Relaxed structures from a DFT study of an adlayer of Al(CH3) on Rh(211)

They can include metastable forms and reference structures, such as a clean host or a free molecule. Learned potentials proposed many of the starting structures, and made any amorphous part.

A slab (Al11C11H33Rh72), relaxed in rev-vdW-DF2 with the first 36 atoms held:
127
Lattice="10.4379 0 0 -2.0876 10.227 0 0 0 27.5" pbc="T T F"
Rh 9.394 0.852 6
Rh 7.307 2.557 6
Rh 5.219 4.261 6
Rh 3.131 5.966 6
Rh 1.044 7.67 6
Rh -1.044 9.375 6
Rh 3.479 0 6.778
Rh 1.392 1.704 6.778
Rh -0.696 3.409 6.778
Rh 7.654 5.114 6.778
Rh 5.567 6.818 6.778
Rh 3.479 8.523 6.778
Rh 5.915 0.852 7.556
Rh 3.827 2.557 7.556
Rh 1.74 4.261 7.556
Rh -0.348 5.966 7.556
Rh 8.002 7.67 7.556
Rh 5.915 9.375 7.556
Rh 0 0 8.334
Rh 8.35 1.704 8.334
Rh 6.263 3.409 8.334
Rh 4.175 5.114 8.334
Rh 2.088 6.818 8.334
Rh 0 8.523 8.334
Rh 2.436 0.852 9.112
Rh 0.348 2.557 9.112
Rh 8.698 4.261 9.112
Rh 6.611 5.966 9.112
Rh 4.523 7.67 9.112
Rh 2.436 9.375 9.112
Rh 6.959 0 9.89
Rh 4.871 1.704 9.89
Rh 2.783 3.409 9.89
Rh 0.696 5.114 9.89
Rh -1.392 6.818 9.89
Rh 6.959 8.523 9.89
Rh 9.384 0.837 10.621
Rh 7.305 2.551 10.633
Rh 5.216 4.258 10.607
Rh 3.126 5.963 10.633
Rh 1.031 7.657 10.621
Rh -1.054 9.362 10.642
Rh 1.371 1.693 11.449
Rh 9.735 3.398 11.447
Rh 7.649 5.109 11.444
Rh 5.564 6.811 11.444
Rh 3.47 8.513 11.448
Rh 1.384 10.205 11.449
Rh 3.834 2.565 12.123
Rh 5.923 0.842 12.186
Rh 1.728 4.267 12.186
Rh -0.346 5.968 12.216
Rh 7.994 7.66 12.244
Rh 5.917 9.377 12.216
Rh 0.001 0.003 13.006
Rh 8.363 1.705 13.01
Rh 6.272 3.423 12.996
Rh 4.187 5.125 12.995
Rh 2.085 6.83 13.01
Rh 0.004 8.524 13.006
Rh 2.437 0.854 13.745
Rh 8.696 4.252 13.733
Rh 4.514 7.666 13.733
Rh 6.543 5.883 13.91
Rh 0.303 2.481 13.965
Rh 2.371 9.315 13.965
Rh 4.832 1.721 14.4
Rh 2.809 3.374 14.399
Rh 0.683 5.087 14.58
Rh -1.379 6.768 14.587
Rh 6.907 8.525 14.587
Rh 4.848 10.208 14.581
Al 7.179 2.415 15.132
Al 3.019 5.812 15.132
Al -1.184 9.203 15.142
Al 9.356 0.808 15.236
Al 1.009 7.624 15.238
Al 5.098 4.112 15.295
Al 5.059 0.103 16.172
Al 1.178 3.272 16.171
Al 7.202 6.69 16.175
Al -0.356 5.861 16.673
Al 5.815 9.348 16.674
H 1.336 0.868 16.827
C 7.826 3.269 16.811
H 7.531 4.323 16.791
H 4.82 6.532 16.79
C 3.729 6.616 16.81
C -0.505 10.033 16.811
H 0.585 9.998 16.828
H 8.921 3.249 16.858
H 3.497 7.686 16.854
C 4.937 3.914 17.293
C 9.294 0.769 17.367
C 0.987 7.552 17.367
H 10.016 1.59 17.459
H 5.23 2.886 17.536
H 3.873 4.005 17.539
H 1.651 8.418 17.467
H 7.42 2.841 17.739
H 3.388 6.137 17.739
H -0.873 9.586 17.746
H 8.418 1.13 17.919
H 5.503 4.599 17.93
H 1.51 6.76 17.915
H 0.096 7.846 17.94
H 7.672 10.182 17.941
C 4.707 0.386 18.11
C 1.531 2.986 18.108
H 3.757 0.917 18.247
H 2.254 2.171 18.238
C 7.032 6.485 18.15
H 5.506 1.041 18.49
H 2.002 3.905 18.49
H 7.38 5.511 18.509
H 6.009 6.634 18.507
C -0.54 5.339 18.588
H 7.663 7.256 18.623
C 5.339 9.065 18.589
H 0.657 2.779 18.74
H 2.608 9.714 18.741
H 9.293 4.444 18.779
H 4.584 8.293 18.782
H 0.46 5.172 19.009
H 4.976 10.012 19.007
H -0.981 6.177 19.146
H 6.249 8.802 19.146

A slab (Al12C12H36Rh72), relaxed in rev-vdW-DF2 with the first 36 atoms held:
132
Lattice="10.4379 0 0 -2.0876 10.227 0 0 0 27.5" pbc="T T F"
Rh 9.394 0.852 6
Rh 7.307 2.557 6
Rh 5.219 4.261 6
Rh 3.131 5.966 6
Rh 1.044 7.67 6
Rh -1.044 9.375 6
Rh 3.479 0 6.778
Rh 1.392 1.704 6.778
Rh -0.696 3.409 6.778
Rh 7.654 5.114 6.778
Rh 5.567 6.818 6.778
Rh 3.479 8.523 6.778
Rh 5.915 0.852 7.556
Rh 3.827 2.557 7.556
Rh 1.74 4.261 7.556
Rh -0.348 5.966 7.556
Rh 8.002 7.67 7.556
Rh 5.915 9.375 7.556
Rh 0 0 8.334
Rh 8.35 1.704 8.334
Rh 6.263 3.409 8.334
Rh 4.175 5.114 8.334
Rh 2.088 6.818 8.334
Rh 0 8.523 8.334
Rh 2.436 0.852 9.112
Rh 0.348 2.557 9.112
Rh 8.698 4.261 9.112
Rh 6.611 5.966 9.112
Rh 4.523 7.67 9.112
Rh 2.436 9.375 9.112
Rh 6.959 0 9.89
Rh 4.871 1.704 9.89
Rh 2.783 3.409 9.89
Rh 0.696 5.114 9.89
Rh -1.392 6.818 9.89
Rh 6.959 8.523 9.89
Rh 9.387 0.843 10.626
Rh 7.296 2.543 10.613
Rh 5.212 4.252 10.626
Rh 3.12 5.952 10.613
Rh 1.036 7.661 10.626
Rh -1.055 9.361 10.613
Rh 1.387 1.697 11.439
Rh 9.735 3.403 11.439
Rh 7.65 5.106 11.439
Rh 5.56 6.812 11.439
Rh 3.475 8.515 11.439
Rh 1.385 10.221 11.439
Rh 5.92 0.859 12.21
Rh 3.825 2.553 12.226
Rh 1.745 4.267 12.209
Rh -0.35 5.963 12.225
Rh 8.007 7.676 12.209
Rh 5.912 9.372 12.225
Rh 0.005 0.013 12.987
Rh 8.363 1.713 12.987
Rh 6.268 3.422 12.987
Rh 4.187 5.121 12.987
Rh 2.093 6.831 12.987
Rh 0.012 8.53 12.987
Rh 0.349 2.557 13.724
Rh 6.611 5.967 13.724
Rh 2.436 9.376 13.724
Rh 2.387 0.792 13.896
Rh 8.65 4.202 13.896
Rh 4.474 7.611 13.896
Rh 6.926 0.01 14.568
Rh 4.888 1.675 14.568
Rh 2.751 3.418 14.567
Rh 0.712 5.084 14.566
Rh 9.014 6.828 14.566
Rh 6.974 8.493 14.567
Al 9.269 0.698 15.132
Al 5.093 4.108 15.133
Al 0.918 7.516 15.13
Al 7.271 2.513 15.156
Al 3.094 5.921 15.156
Al -1.081 9.329 15.156
Al 3.063 1.619 16.159
Al 9.327 5.03 16.159
Al 5.149 8.439 16.159
Al 5.932 0.873 16.703
H 0.655 1.554 16.736
H 9.751 2.652 16.739
Al 1.755 4.278 16.701
H 6.912 4.968 16.741
H 5.568 6.064 16.74
Al 8.015 7.687 16.7
H 2.744 8.382 16.722
H 1.401 9.479 16.722
C 10.001 1.589 16.759
C 5.82 5.001 16.761
C 1.652 8.415 16.751
H 7.917 3.3 17.158
H 3.73 6.71 17.16
H -0.435 10.108 17.161
C 7.23 2.46 17.297
C 3.046 5.868 17.299
C -1.123 9.269 17.299
H 9.669 1.182 17.727
H 5.487 4.593 17.727
H 1.326 8.016 17.724
H 7.813 1.766 17.913
H 6.434 2.894 17.914
H 3.629 5.176 17.917
H 2.246 6.299 17.912
H -0.541 8.572 17.912
H -1.918 9.703 17.917
C 2.843 1.339 18.125
C 9.107 4.758 18.126
C 4.92 8.168 18.125
H 3.191 0.363 18.472
H 1.818 1.48 18.48
H 9.454 3.784 18.478
H 8.083 4.901 18.481
H 5.261 7.194 18.482
H 3.894 8.316 18.472
H 3.465 2.101 18.613
H -0.707 5.521 18.61
H 5.541 8.931 18.612
C 5.669 0.552 18.666
C 1.491 3.944 18.661
C 7.741 7.358 18.66
H 0.827 3.13 18.965
H 7.076 6.544 18.963
H 2.917 9.967 18.975
H 6.657 0.372 19.112
H 5.295 1.485 19.111
H 2.479 3.76 19.106
H 1.118 4.874 19.112
H 8.727 7.177 19.111
H 7.364 8.289 19.106

A slab (Al12C12H36Rh72), relaxed in rev-vdW-DF2 with the first 36 atoms held:
132
Lattice="10.4379 0 0 -2.0876 10.227 0 0 0 27.5" pbc="T T F"
Rh 9.394 0.852 6
Rh 7.307 2.557 6
Rh 5.219 4.261 6
Rh 3.131 5.966 6
Rh 1.044 7.67 6
Rh -1.044 9.375 6
Rh 3.479 0 6.778
Rh 1.392 1.704 6.778
Rh -0.696 3.409 6.778
Rh 7.654 5.114 6.778
Rh 5.567 6.818 6.778
Rh 3.479 8.523 6.778
Rh 5.915 0.852 7.556
Rh 3.827 2.557 7.556
Rh 1.74 4.261 7.556
Rh -0.348 5.966 7.556
Rh 8.002 7.67 7.556
Rh 5.915 9.375 7.556
Rh 0 0 8.334
Rh 8.35 1.704 8.334
Rh 6.263 3.409 8.334
Rh 4.175 5.114 8.334
Rh 2.088 6.818 8.334
Rh 0 8.523 8.334
Rh 2.436 0.852 9.112
Rh 0.348 2.557 9.112
Rh 8.698 4.261 9.112
Rh 6.611 5.966 9.112
Rh 4.523 7.67 9.112
Rh 2.436 9.375 9.112
Rh 6.959 0 9.89
Rh 4.871 1.704 9.89
Rh 2.783 3.409 9.89
Rh 0.696 5.114 9.89
Rh -1.392 6.818 9.89
Rh 6.959 8.523 9.89
Rh 9.395 0.853 10.613
Rh 7.292 2.548 10.597
Rh 5.21 4.253 10.621
Rh 3.123 5.955 10.617
Rh 1.038 7.66 10.621
Rh -1.049 9.359 10.597
Rh 7.651 5.109 11.438
Rh 5.56 6.814 11.44
Rh 3.477 8.514 11.44
Rh 1.388 10.223 11.438
Rh 1.387 1.704 11.467
Rh -0.695 3.405 11.467
Rh 5.912 0.861 12.204
Rh 3.82 2.558 12.226
Rh 1.722 4.24 12.242
Rh -0.345 5.959 12.226
Rh 8.012 7.669 12.204
Rh 5.912 9.371 12.218
Rh 8.343 1.735 12.926
Rh -2.057 10.226 12.925
Rh 6.266 3.432 12.973
Rh 4.187 5.118 12.982
Rh 2.09 6.83 12.982
Rh 0.022 8.53 12.973
Rh 6.609 5.968 13.728
Rh 2.438 9.373 13.728
Rh 2.414 0.794 13.883
Rh 8.645 4.229 13.883
Rh 4.474 7.61 13.89
Rh 0.287 2.482 14.038
Rh 6.914 0.002 14.574
Rh 4.91 1.691 14.572
Rh 2.768 3.436 14.571
Rh 0.725 5.103 14.571
Rh 9.025 6.854 14.572
Rh 6.969 8.479 14.574
Al 9.23 0.652 14.912
Al 7.278 2.512 15.123
Al 5.114 4.122 15.142
Al 3.115 5.946 15.142
Al 0.929 7.54 15.142
Al -1.082 9.338 15.122
Al 3.121 1.628 16.158
C -0.134 1.966 16.187
Al 9.322 5.089 16.158
Al 5.139 8.425 16.155
H 0.851 1.785 16.612
H -0.505 2.895 16.612
Al 5.962 0.889 16.704
Al 1.808 4.345 16.705
Al 8.029 7.725 16.705
H 9.689 1.216 16.759
H 6.931 4.785 16.836
C 5.842 4.873 16.838
C 1.518 8.402 16.84
H 1.213 9.451 16.838
H 5.642 5.945 16.921
H 2.609 8.42 16.923
H 1.422 0.087 17.069
H 8.154 3.114 17.071
H 3.774 6.749 17.12
C 7.428 2.324 17.29
C 3.091 5.914 17.302
C -1.296 9.446 17.292
H 5.467 4.378 17.749
H 1.107 7.933 17.749
H 8.027 1.558 17.808
H 8.273 9.884 17.809
H 3.688 5.239 17.923
H 2.311 6.366 17.924
H 6.776 2.803 18.031
H -0.696 8.905 18.033
C 2.806 1.367 18.117
C 9.128 4.727 18.117
C 4.957 8.203 18.133
H 3.118 0.382 18.473
H 1.779 1.532 18.454
H 9.495 3.755 18.455
H 8.1 4.836 18.472
H 5.309 7.236 18.504
H 3.939 8.354 18.504
H 3.432 2.114 18.621
H -0.706 5.492 18.622
H 5.589 8.978 18.589
C 5.649 0.603 18.662
C 1.531 4.008 18.663
C 7.81 7.361 18.663
H 0.871 3.197 18.986
H 7.167 6.529 18.967
H 2.876 10.033 18.967
H 6.623 0.412 19.133
H 5.28 1.549 19.085
H 2.521 3.83 19.108
H 1.156 4.941 19.106
H 8.81 7.19 19.086
H 7.427 8.277 19.133

A slab (Al12C12H36Rh72), relaxed in rev-vdW-DF2 with the first 36 atoms held:
132
Lattice="10.4379 0 0 -2.0876 10.227 0 0 0 27.5" pbc="T T F"
Rh 9.394 0.852 6
Rh 7.307 2.557 6
Rh 5.219 4.261 6
Rh 3.131 5.966 6
Rh 1.044 7.67 6
Rh -1.044 9.375 6
Rh 3.479 0 6.778
Rh 1.392 1.704 6.778
Rh -0.696 3.409 6.778
Rh 7.654 5.114 6.778
Rh 5.567 6.818 6.778
Rh 3.479 8.523 6.778
Rh 5.915 0.852 7.556
Rh 3.827 2.557 7.556
Rh 1.74 4.261 7.556
Rh -0.348 5.966 7.556
Rh 8.002 7.67 7.556
Rh 5.915 9.375 7.556
Rh 0 0 8.334
Rh 8.35 1.704 8.334
Rh 6.263 3.409 8.334
Rh 4.175 5.114 8.334
Rh 2.088 6.818 8.334
Rh 0 8.523 8.334
Rh 2.436 0.852 9.112
Rh 0.348 2.557 9.112
Rh 8.698 4.261 9.112
Rh 6.611 5.966 9.112
Rh 4.523 7.67 9.112
Rh 2.436 9.375 9.112
Rh 6.959 0 9.89
Rh 4.871 1.704 9.89
Rh 2.783 3.409 9.89
Rh 0.696 5.114 9.89
Rh -1.392 6.818 9.89
Rh 6.959 8.523 9.89
Rh 9.39 0.855 10.628
Rh 7.307 2.55 10.589
Rh 5.219 4.258 10.624
Rh 3.129 5.95 10.619
Rh 1.029 7.652 10.633
Rh -1.063 9.372 10.619
Rh -0.682 3.405 11.443
Rh 7.652 5.122 11.437
Rh 3.476 8.504 11.435
Rh 1.373 10.223 11.439
Rh 1.388 1.701 11.472
Rh 5.56 6.815 11.454
Rh 5.925 0.858 12.16
Rh 3.827 2.548 12.196
Rh 1.733 4.259 12.248
Rh 8.004 7.677 12.228
Rh 5.91 9.371 12.206
Rh -0.35 5.946 12.265
Rh 6.301 3.401 12.935
Rh 10.416 0.023 13.005
Rh 8.326 1.739 12.951
Rh 4.195 5.1 13.001
Rh 2.103 6.798 12.964
Rh -0.02 8.542 12.954
Rh 2.426 9.354 13.713
Rh 0.299 2.54 13.849
Rh 8.661 4.222 13.791
Rh 6.612 5.945 13.76
Rh 4.449 7.6 13.945
Rh 2.392 0.77 13.979
Rh 6.914 0 14.469
Rh 4.921 1.661 14.455
Rh 2.83 3.377 14.543
Rh 9.012 6.86 14.619
Rh 6.929 8.512 14.555
Rh 0.728 5.177 14.846
Al 0.974 7.649 15.003
Al 9.147 0.899 15.123
Al 5.302 4.002 15.099
Al 3.14 5.819 15.175
Al -1.181 9.371 15.164
Al 9.049 4.962 16.15
Al 3.303 1.501 16.189
Al 1.049 3.198 16.205
Al 5.095 8.518 16.168
Al 6.23 1.225 16.452
H 2.682 8.586 16.64
H 1.074 9.248 16.589
Al 7.938 7.724 16.689
C 1.636 8.339 16.845
C 5.966 4.391 16.903
H 4.37 5.91 16.947
C 9.162 1.323 17.043
H 6.87 3.782 17.018
H 6.274 5.436 17.045
H 8.572 2.241 17.123
Al 1.323 6.167 17.139
H 1.319 0.124 17.155
C -1.276 9.394 17.34
C 3.357 5.857 17.373
H 10.108 1.532 17.542
H 8.656 0.547 17.633
H 5.292 4.111 17.722
H 3.313 4.861 17.838
H 1.509 8.282 17.935
H -0.586 8.808 17.961
H 8.31 9.693 17.961
C 3.473 0.983 18.122
C 8.783 4.553 18.093
C 4.794 8.582 18.146
C 1.217 2.995 18.2
H 3.403 6.611 18.167
H 4.319 0.302 18.277
H 8.898 3.496 18.348
C 6.391 1.656 18.408
H 3.771 8.871 18.423
H 2.594 0.49 18.55
H 7.807 4.867 18.461
H 1.248 1.963 18.564
H 2.145 3.472 18.55
C 7.559 7.326 18.612
H 5.023 7.631 18.64
H 5.47 9.331 18.58
H 3.661 1.883 18.721
H 7.343 2.127 18.672
H 5.596 2.341 18.715
H 0.381 3.483 18.707
H -0.903 5.1 18.664
H 6.809 6.558 18.83
H 6.294 0.751 19.021
C 0.922 6.309 19.093
H 8.496 7.016 19.091
H 7.242 8.256 19.103
H 0.009 6.877 19.326
H 1.764 6.882 19.524
H 0.875 5.359 19.64

A slab (Al12C12H36Rh72), relaxed in rev-vdW-DF2 with the first 36 atoms held:
132
Lattice="10.4379 0 0 -2.0876 10.227 0 0 0 27.5" pbc="T T F"
Rh 9.394 0.852 6
Rh 7.307 2.557 6
Rh 5.219 4.261 6
Rh 3.131 5.966 6
Rh 1.044 7.67 6
Rh -1.044 9.375 6
Rh 3.479 0 6.778
Rh 1.392 1.704 6.778
Rh -0.696 3.409 6.778
Rh 7.654 5.114 6.778
Rh 5.567 6.818 6.778
Rh 3.479 8.523 6.778
Rh 5.915 0.852 7.556
Rh 3.827 2.557 7.556
Rh 1.74 4.261 7.556
Rh -0.348 5.966 7.556
Rh 8.002 7.67 7.556
Rh 5.915 9.375 7.556
Rh 0 0 8.334
Rh 8.35 1.704 8.334
Rh 6.263 3.409 8.334
Rh 4.175 5.114 8.334
Rh 2.088 6.818 8.334
Rh 0 8.523 8.334
Rh 2.436 0.852 9.112
Rh 0.348 2.557 9.112
Rh 8.698 4.261 9.112
Rh 6.611 5.966 9.112
Rh 4.523 7.67 9.112
Rh 2.436 9.375 9.112
Rh 6.959 0 9.89
Rh 4.871 1.704 9.89
Rh 2.783 3.409 9.89
Rh 0.696 5.114 9.89
Rh -1.392 6.818 9.89
Rh 6.959 8.523 9.89
Rh 9.385 0.844 10.626
Rh 7.292 2.557 10.622
Rh 5.222 4.247 10.622
Rh 3.123 5.958 10.626
Rh 1.029 7.67 10.621
Rh -1.04 9.36 10.622
Rh 1.392 1.693 11.43
Rh 9.724 3.41 11.438
Rh 5.568 6.807 11.43
Rh 3.462 8.524 11.438
Rh 7.65 5.104 11.464
Rh 1.388 10.217 11.464
Rh 5.916 0.84 12.213
Rh 3.82 2.554 12.21
Rh 1.753 4.273 12.191
Rh -0.347 5.953 12.213
Rh 7.995 7.667 12.21
Rh 5.928 9.387 12.191
Rh 0.019 0.001 12.969
Rh 8.341 1.726 12.979
Rh 6.255 3.398 13.036
Rh 4.195 5.114 12.969
Rh 2.078 6.84 12.979
Rh -0.008 8.512 13.035
Rh 0.36 2.574 13.694
Rh 4.536 7.688 13.694
Rh 2.364 0.8 13.869
Rh 8.646 4.174 13.933
Rh 6.539 5.914 13.87
Rh 2.383 9.288 13.933
Rh 4.847 1.667 14.51
Rh 9.022 6.781 14.51
Rh 2.778 3.433 14.566
Rh 0.724 5.091 14.56
Rh 6.954 8.547 14.567
Rh 4.899 10.205 14.56
Al 9.408 0.868 15.044
Al 3.144 5.98 15.044
Al 5.12 4.15 15.249
Al -1.142 9.263 15.248
Al 7.195 2.43 15.269
Al 0.931 7.542 15.268
Al 2.986 1.594 16.151
Al 9.391 4.99 16.207
Al 7.164 6.708 16.153
Al 3.128 10.106 16.21
Al 1.723 4.175 16.64
Al 5.9 9.291 16.641
C 9.981 1.784 16.737
H 0.632 1.894 16.672
H 9.532 2.778 16.686
C 3.724 6.901 16.731
H 4.814 7.006 16.666
H 3.279 7.896 16.675
C 5.202 4.294 17.242
C -1.057 9.405 17.241
C 7.202 2.261 17.263
C 0.946 7.374 17.261
H 7.739 1.345 17.494
H 1.484 6.457 17.491
H 6.168 2.112 17.581
H 4.699 3.385 17.592
H -0.087 7.225 17.584
H -1.559 8.495 17.592
H 0.513 0.031 17.667
H 9.724 1.371 17.72
H 6.205 4.282 17.654
H 4.683 5.147 17.667
H 3.465 6.494 17.715
H -0.052 9.392 17.652
H 7.642 3.04 17.886
H 1.39 8.152 17.883
C 2.777 1.524 18.141
C 6.956 6.637 18.143
C 9.402 4.709 18.199
C 3.139 9.825 18.201
H 2.953 0.525 18.536
H 1.77 1.804 18.467
H -0.354 3.91 18.505
H 7.133 5.639 18.539
H 5.948 6.917 18.468
H 3.818 9.022 18.505
H 3.496 2.197 18.627
C 2.036 4.425 18.605
H 8.423 4.434 18.599
H 7.673 7.312 18.629
C 6.214 9.539 18.606
H 2.159 9.554 18.603
H 5.54 0.52 18.709
H -0.727 5.634 18.706
H 3.113 4.389 18.813
H 7.29 9.499 18.817
H 7.91 0.266 18.979
H 1.642 5.378 18.978
H 1.566 3.634 19.2
H 5.739 8.749 19.199

A slab (Al13C13H39Rh72), relaxed in rev-vdW-DF2 with the first 36 atoms held:
137
Lattice="10.4379 0 0 -2.0876 10.227 0 0 0 27.5" pbc="T T F"
Rh 9.394 0.852 6
Rh 7.307 2.557 6
Rh 5.219 4.261 6
Rh 3.131 5.966 6
Rh 1.044 7.67 6
Rh -1.044 9.375 6
Rh 3.479 0 6.778
Rh 1.392 1.704 6.778
Rh -0.696 3.409 6.778
Rh 7.654 5.114 6.778
Rh 5.567 6.818 6.778
Rh 3.479 8.523 6.778
Rh 5.915 0.852 7.556
Rh 3.827 2.557 7.556
Rh 1.74 4.261 7.556
Rh -0.348 5.966 7.556
Rh 8.002 7.67 7.556
Rh 5.915 9.375 7.556
Rh 0 0 8.334
Rh 8.35 1.704 8.334
Rh 6.263 3.409 8.334
Rh 4.175 5.114 8.334
Rh 2.088 6.818 8.334
Rh 0 8.523 8.334
Rh 2.436 0.852 9.112
Rh 0.348 2.557 9.112
Rh 8.698 4.261 9.112
Rh 6.611 5.966 9.112
Rh 4.523 7.67 9.112
Rh 2.436 9.375 9.112
Rh 6.959 0 9.89
Rh 4.871 1.704 9.89
Rh 2.783 3.409 9.89
Rh 0.696 5.114 9.89
Rh -1.392 6.818 9.89
Rh 6.959 8.523 9.89
Rh 9.387 0.845 10.625
Rh 7.3 2.546 10.61
Rh 5.219 4.243 10.607
Rh 3.119 5.946 10.601
Rh 1.026 7.663 10.604
Rh -1.059 9.362 10.611
Rh 1.387 1.703 11.448
Rh 9.741 3.406 11.448
Rh 7.656 5.104 11.444
Rh 5.564 6.809 11.434
Rh 3.477 8.516 11.419
Rh 1.382 10.226 11.429
Rh 5.928 0.86 12.2
Rh 3.82 2.55 12.238
Rh 8.011 7.675 12.224
Rh 5.911 9.371 12.221
Rh 1.729 4.266 12.251
Rh -0.353 5.95 12.255
Rh 4.198 5.096 12.934
Rh 2.081 6.827 12.912
Rh -0.001 0.028 12.988
Rh 8.364 1.718 12.983
Rh 6.275 3.423 12.984
Rh -0.005 8.532 12.961
Rh 0.343 2.596 13.745
Rh 6.625 5.959 13.723
Rh 2.433 9.377 13.698
Rh 2.38 0.798 13.89
Rh 8.683 4.206 13.934
Rh 4.466 7.604 13.862
Rh 4.896 1.663 14.553
Rh 9.02 6.822 14.611
Rh 6.953 8.48 14.566
Rh 4.827 10.21 14.564
Rh 2.734 3.397 14.676
Al 3.081 5.875 14.942
Rh 0.731 5.161 15.047
Al 0.983 7.586 15.013
Al 9.239 0.679 15.114
Al 7.258 2.498 15.13
Al 5.07 4.096 15.114
Al -1.104 9.327 15.124
H 2.242 9.029 15.995
Al 5.09 8.359 16.142
Al 3.123 1.506 16.155
Al 9.121 5.008 16.275
H 6.774 5.333 16.613
Al 5.977 0.833 16.706
C 5.708 5.094 16.709
H 5.2 6.06 16.68
Al 7.972 7.736 16.703
H 0.515 1.479 16.847
C 9.859 1.511 16.8
H 9.589 2.57 16.834
C 1.85 8.337 16.78
Al 1.665 3.856 16.904
H 7.561 3.462 17.039
H -0.323 10.05 17.095
C -1.084 9.278 17.247
C 7.062 2.515 17.271
H 2.792 8.022 17.251
Al 1.255 6.402 17.42
H 1.312 8.955 17.498
H 9.466 1.031 17.711
H 5.534 4.667 17.705
H 6.18 2.867 17.82
H 3.488 4.481 17.786
H -0.55 8.512 17.817
H 3.684 6.177 17.865
H -1.806 9.762 17.913
H 7.742 2.03 17.977
C 2.977 1.232 18.133
C 2.943 5.399 18.077
C 4.91 8.065 18.113
C 8.775 4.692 18.227
H 5.3 7.096 18.429
H 3.429 0.297 18.475
H 1.959 1.265 18.526
H 9.081 3.692 18.542
H 7.736 4.84 18.533
H 3.542 2.048 18.612
H 3.927 8.191 18.573
H 5.549 8.826 18.575
C 5.812 0.476 18.684
C 7.727 7.455 18.672
C 1.097 3.423 18.793
H -1.056 5.411 18.787
H 0.427 2.565 18.918
H 7.037 6.676 19.003
H 3.116 9.869 19.046
H 6.832 0.339 19.073
H 5.426 1.394 19.15
H 8.706 7.233 19.106
H 7.4 8.41 19.109
H 0.603 4.295 19.234
H 2.82 5.352 19.168
C 0.792 7.051 19.261
H 2 3.247 19.393
H 0.079 7.866 19.424
H 1.776 7.437 19.592
H 0.533 6.239 19.956

A slab (Al13C13H39Rh72), relaxed in rev-vdW-DF2 with the first 36 atoms held:
137
Lattice="10.4379 0 0 -2.0876 10.227 0 0 0 27.5" pbc="T T F"
Rh 9.394 0.852 6
Rh 7.307 2.557 6
Rh 5.219 4.261 6
Rh 3.131 5.966 6
Rh 1.044 7.67 6
Rh -1.044 9.375 6
Rh 3.479 0 6.778
Rh 1.392 1.704 6.778
Rh -0.696 3.409 6.778
Rh 7.654 5.114 6.778
Rh 5.567 6.818 6.778
Rh 3.479 8.523 6.778
Rh 5.915 0.852 7.556
Rh 3.827 2.557 7.556
Rh 1.74 4.261 7.556
Rh -0.348 5.966 7.556
Rh 8.002 7.67 7.556
Rh 5.915 9.375 7.556
Rh 0 0 8.334
Rh 8.35 1.704 8.334
Rh 6.263 3.409 8.334
Rh 4.175 5.114 8.334
Rh 2.088 6.818 8.334
Rh 0 8.523 8.334
Rh 2.436 0.852 9.112
Rh 0.348 2.557 9.112
Rh 8.698 4.261 9.112
Rh 6.611 5.966 9.112
Rh 4.523 7.67 9.112
Rh 2.436 9.375 9.112
Rh 6.959 0 9.89
Rh 4.871 1.704 9.89
Rh 2.783 3.409 9.89
Rh 0.696 5.114 9.89
Rh -1.392 6.818 9.89
Rh 6.959 8.523 9.89
Rh 9.399 0.845 10.613
Rh 7.311 2.534 10.605
Rh 5.202 4.249 10.615
Rh 3.112 5.958 10.612
Rh 1.038 7.662 10.623
Rh -1.049 9.375 10.584
Rh 1.382 1.728 11.433
Rh 7.661 5.096 11.43
Rh 5.548 6.816 11.432
Rh 1.411 10.224 11.428
Rh -0.691 3.404 11.469
Rh 3.477 8.516 11.455
Rh -0.348 5.946 12.243
Rh 8.02 7.683 12.159
Rh 5.902 9.375 12.212
Rh 5.913 0.857 12.258
Rh 3.816 2.547 12.268
Rh 1.726 4.264 12.294
Rh 6.286 3.392 12.906
Rh 4.143 5.13 12.943
Rh -0.026 8.557 12.91
Rh -2.057 10.216 12.938
Rh 8.378 1.679 12.967
Rh 2.083 6.83 12.995
Rh 2.408 0.801 13.728
Rh 6.607 5.969 13.694
Rh 0.342 2.511 13.842
Rh 2.42 9.392 13.762
Rh 8.638 4.195 13.939
Rh 4.472 7.611 13.945
Rh 6.98 8.497 14.446
Rh 8.987 6.845 14.488
Rh 4.872 10.214 14.619
Rh 2.83 3.395 14.8
Rh 0.658 5.186 14.845
Rh 4.936 1.709 14.905
Al 5.245 4.24 14.904
Al 7.313 2.43 15.043
Al 0.804 7.712 14.993
Al 9.491 0.636 15.119
Al 3.022 5.889 15.147
Al 2.881 1.075 16.043
Al 0.862 3.209 16.243
Al 8.965 5.115 16.194
Al 5.301 8.388 16.181
H 6.208 5.648 16.297
Al 8.28 8.063 16.438
H 2.188 8.889 16.612
H 0.416 9.077 16.725
C 5.846 4.742 16.827
H 4.235 6.237 16.828
C 1.249 8.368 16.852
Al 6.09 0.724 16.951
Al 4.255 3.225 16.954
C 9.697 0.775 17.066
H 6.736 4.157 17.057
Al 1.201 6.185 17.146
C 3.247 6.23 17.304
H 0.267 0.521 17.389
H 8.989 0.083 17.535
H 9.476 1.759 17.471
H 7.89 2.746 17.478
H 5.473 5.12 17.78
H 3.236 7.184 17.839
H 1.248 8.225 17.94
C 2.593 0.761 17.995
C 7.178 2.082 17.986
C 8.504 5.166 18.145
H 3.316 5.429 18.057
C 5.681 7.928 18.099
C 0.657 3.169 18.224
H 6.297 7.024 18.191
H 1.702 0.19 18.263
H 3.452 0.191 18.35
H 7.607 5.769 18.319
C 8.716 8.352 18.368
H 2.557 1.688 18.565
H 6.52 2.721 18.59
H -0.256 3.659 18.57
H 1.499 3.732 18.643
H 8.303 4.183 18.586
H -0.649 8.434 18.554
H 6.232 8.742 18.585
H 7.777 1.492 18.697
H 0.678 2.173 18.669
H -1.12 5.617 18.715
H 4.787 7.758 18.704
C 3.543 10.007 18.686
H 2.974 9.073 18.761
H 8.248 9.258 18.767
C 4.182 3.323 18.961
H 8.35 7.511 18.964
C 0.987 6.263 19.154
H 4.504 9.854 19.194
H 5.105 0.535 19.291
H 4.913 4.056 19.34
H 4.427 2.359 19.425
H 3.2 3.612 19.359
H 1.922 6.718 19.531
H 0.171 6.912 19.496
H 0.87 5.305 19.672
